Relaxed crystal structures

Ge4TeSe3 (P63mc), relaxed in r2SCAN+rVV10:
{"group": "P6_3mc", "cell": {"a": 7.632, "c": 15.847}, "sites": [["Te", "2b", "1/3", "2/3", 0.088], ["Se", "6c", 0.8352, 0.1648, 0.1027], ["Ge", "6c", 0.1643, 0.8357, 0.1861], ["Ge", "2b", "1/3", "2/3", 0.6846], ["Ge", "2a", 0, 0, 0.3067], ["Ge", "6c", 0.5026, 0.4974, 0.3068], ["Se", "6c", 0.833, 0.167, 0.3897], ["Te", "2b", "1/3", "2/3", 0.4044]]}

Ge4Te3Se4 (P-3), relaxed in r2SCAN+rVV10:
{"group": "P-3", "cell": {"a": 7.648, "c": 12.112}, "sites": [["Se", "2c", 0, 0, 0.1875], ["Se", "6g", 0.5016, -0.0029, 0.1885], ["Ge", "6g", 0.1645, 0.3315, 0.0788], ["Ge", "2d", "1/3", "2/3", 0.9179], ["Te", "6g", 0.3576, 0.1238, 0.4475]]}

Ge4Te3Se4 (P-1), no spin, relaxed in r2SCAN+rVV10:
{"group": "P-1", "cell": {"a": 7.528, "b": 7.511, "c": 13.17, "alpha": 90.07, "beta": 96.36, "gamma": 120.58}, "sites": [["Se", "2i", 0.0488, 0.0204, 0.1774], ["Se", "2i", 0.5447, 0.0237, 0.1764], ["Se", "2i", 0.0486, 0.5264, 0.1761], ["Se", "2i", 0.5435, 0.5204, 0.1779], ["Ge", "2i", 0.1846, 0.3404, 0.0746], ["Ge", "2i", 0.6873, 0.8424, 0.0762], ["Ge", "2i", 0.1843, 0.8429, 0.0718], ["Ge", "2i", 0.6863, 0.3431, 0.0745], ["Te", "2i", 0.3979, 0.1496, 0.5331], ["Te", "2i", 0.9062, 0.2212, 0.3971], ["Te", "2i", 0.7858, 0.6136, 0.4387]]}

Ge4Te3Se4 (P-1), relaxed in r2SCAN+rVV10:
{"group": "P-1", "cell": {"a": 7.528, "b": 7.511, "c": 13.171, "alpha": 90.06, "beta": 96.36, "gamma": 120.58}, "sites": [["Se", "2i", 0.0488, 0.0204, 0.1774], ["Se", "2i", 0.5447, 0.0237, 0.1764], ["Se", "2i", 0.0486, 0.5263, 0.1761], ["Se", "2i", 0.5435, 0.5203, 0.1779], ["Ge", "2i", 0.1846, 0.3403, 0.0746], ["Ge", "2i", 0.6873, 0.8424, 0.0762], ["Ge", "2i", 0.1843, 0.8428, 0.0718], ["Ge", "2i", 0.6863, 0.343, 0.0745], ["Te", "2i", 0.3979, 0.1496, 0.5331], ["Te", "2i", 0.9062, 0.2212, 0.3971], ["Te", "2i", 0.7859, 0.6137, 0.4387]]}

Ge2TeSe3 (Cmm2), relaxed in r2SCAN+rVV10:
{"group": "Cmm2", "cell": {"a": 7.581, "b": 7.393, "c": 5.951}, "sites": [["Te", "2a", 0, 0, 0.277], ["Se", "2b", 0, 0.5, 0.235], ["Ge", "4d", 0.2542, 0, -0.0132], ["Se", "4c", 0.25, 0.25, 0.7313]]}

GeTeSe (Cc), relaxed in r2SCAN+rVV10:
{"group": "Cc", "cell": {"a": 8.49, "b": 8.629, "c": 6.719, "beta": 131.57}, "sites": [["Ge", "4a", 0, 0.8661, 0], ["Te", "4a", 0.862, 0.8735, 0.247], ["Se", "4a", 0.3695, 0.8702, 0.2538]]}

GeTeSe (Pna21), relaxed in r2SCAN+rVV10:
{"group": "Pna2_1", "cell": {"a": 6.456, "b": 8.475, "c": 6.62}, "sites": [["Ge", "4a", 0.0873, 0.1317, 0.375], ["Te", "4a", 0.0755, 0.1334, 0.9813], ["Se", "4a", 0.0657, 0.6313, 0.9983]]}

GeTeSe (P-4), relaxed in r2SCAN+rVV10:
{"group": "P-4", "cell": {"a": 5.976, "c": 10.188}, "sites": [["Ge", "1a", 0, 0, 0], ["Ge", "1d", 0.5, 0.5, 0.5], ["Ge", "2g", 0, 0.5, 0.2668], ["Te", "4h", 0.2701, 0.2459, 0.1364], ["Se", "4h", 0.7378, 0.7533, 0.6132]]}
